Relaxed structures from a DFT study of CH3C(C)C adsorbed on Rh(111)

They can include metastable forms and reference structures, such as a clean host or a free molecule. Learned potentials proposed many of the starting structures, and made any amorphous part.

A slab (C4H3Rh64), relaxed in rev-vdW-DF2 with the first 32 atoms held:
71
Lattice="10.7803 0 0 -5.3901 9.336 0 0 0 25" pbc="T T F"
Rh 0 1.556 6
Rh 2.695 1.556 6
Rh 5.39 1.556 6
Rh 8.085 1.556 6
Rh -1.347 3.89 6
Rh 1.347 3.89 6
Rh 4.043 3.89 6
Rh 6.738 3.89 6
Rh -2.695 6.224 6
Rh 0 6.224 6
Rh 2.695 6.224 6
Rh 5.39 6.224 6
Rh -4.043 8.558 6
Rh -1.348 8.558 6
Rh 1.348 8.558 6
Rh 4.043 8.558 6
Rh 1.347 0.778 8.2
Rh 4.043 0.778 8.2
Rh 6.738 0.778 8.2
Rh 9.433 0.778 8.2
Rh 0 3.112 8.2
Rh 2.695 3.112 8.2
Rh 5.39 3.112 8.2
Rh 8.085 3.112 8.2
Rh -1.347 5.446 8.2
Rh 1.347 5.446 8.2
Rh 4.043 5.446 8.2
Rh 6.738 5.446 8.2
Rh -2.695 7.78 8.2
Rh 0 7.78 8.2
Rh 2.695 7.78 8.2
Rh 5.39 7.78 8.2
Rh 1.332 2.344 10.345
Rh 4.05 2.345 10.346
Rh -2.695 9.322 10.345
Rh 0 0.024 10.392
Rh 5.386 0.025 10.382
Rh 8.081 0.008 10.37
Rh -1.345 2.332 10.389
Rh 6.728 2.332 10.386
Rh -0.008 4.666 10.355
Rh 2.691 4.655 10.382
Rh 5.395 4.665 10.36
Rh 8.083 4.654 10.363
Rh -1.349 7.001 10.359
Rh 1.341 7.011 10.374
Rh 4.038 7.011 10.368
Rh 6.726 7.003 10.357
Rh 2.693 1.447 12.476
Rh -1.385 3.917 12.53
Rh 6.756 3.913 12.53
Rh -2.705 6.222 12.525
Rh -0.003 6.23 12.544
Rh 5.375 6.231 12.536
Rh 2.687 6.268 12.537
Rh -4.049 8.502 12.524
Rh -1.344 8.502 12.521
Rh 1.335 8.587 12.546
Rh 4.04 8.586 12.54
Rh 8.078 1.563 12.562
Rh 1.34 3.965 12.609
Rh 4.029 3.968 12.612
Rh 0.002 1.574 12.72
Rh 5.378 1.572 12.718
C 1.495 2.441 13.817
C 3.888 2.44 13.817
C 2.691 2.029 14.551
H 1.794 0.505 15.769
H 3.592 0.514 15.775
C 2.69 1.142 15.755
H 2.684 1.764 16.666

A slab (C4H3Rh64), relaxed in rev-vdW-DF2 with the first 32 atoms held:
71
Lattice="10.7803 0 0 -5.3901 9.336 0 0 0 25" pbc="T T F"
Rh 0 1.556 6
Rh 2.695 1.556 6
Rh 5.39 1.556 6
Rh 8.085 1.556 6
Rh -1.347 3.89 6
Rh 1.347 3.89 6
Rh 4.043 3.89 6
Rh 6.738 3.89 6
Rh -2.695 6.224 6
Rh 0 6.224 6
Rh 2.695 6.224 6
Rh 5.39 6.224 6
Rh -4.043 8.558 6
Rh -1.348 8.558 6
Rh 1.348 8.558 6
Rh 4.043 8.558 6
Rh 1.347 0.778 8.2
Rh 4.043 0.778 8.2
Rh 6.738 0.778 8.2
Rh 9.433 0.778 8.2
Rh 0 3.112 8.2
Rh 2.695 3.112 8.2
Rh 5.39 3.112 8.2
Rh 8.085 3.112 8.2
Rh -1.347 5.446 8.2
Rh 1.347 5.446 8.2
Rh 4.043 5.446 8.2
Rh 6.738 5.446 8.2
Rh -2.695 7.78 8.2
Rh 0 7.78 8.2
Rh 2.695 7.78 8.2
Rh 5.39 7.78 8.2
Rh 5.393 0.007 10.339
Rh 2.678 0.017 10.356
Rh 8.078 0.008 10.36
Rh 10.771 0.009 10.361
Rh -1.343 2.34 10.372
Rh 1.353 2.337 10.389
Rh 4.038 2.325 10.381
Rh 6.741 2.331 10.36
Rh 0.001 4.679 10.394
Rh 2.687 4.668 10.371
Rh 5.382 4.662 10.362
Rh 8.086 4.662 10.361
Rh -4.045 7.006 10.361
Rh -1.347 6.987 10.358
Rh 1.334 7.01 10.378
Rh 4.03 7.007 10.363
Rh 0.004 1.557 12.542
Rh 8.072 1.556 12.524
Rh -1.352 3.904 12.539
Rh 4.027 3.929 12.535
Rh 6.728 3.87 12.529
Rh -2.751 6.181 12.525
Rh 2.717 6.206 12.537
Rh 5.381 6.218 12.527
Rh -4.124 8.546 12.526
Rh -1.476 8.496 12.506
Rh 4.015 8.566 12.536
Rh 5.394 1.591 12.62
Rh 1.344 3.896 12.554
Rh 1.378 8.55 12.62
Rh 2.69 1.553 12.739
Rh -0.004 6.241 12.735
C 4.181 0.696 13.854
C -0.012 7.965 13.855
C -0.979 8.785 14.578
H -1.829 7.248 15.81
C -1.746 8.343 15.784
H -2.75 8.791 15.79
H -1.216 8.671 16.693
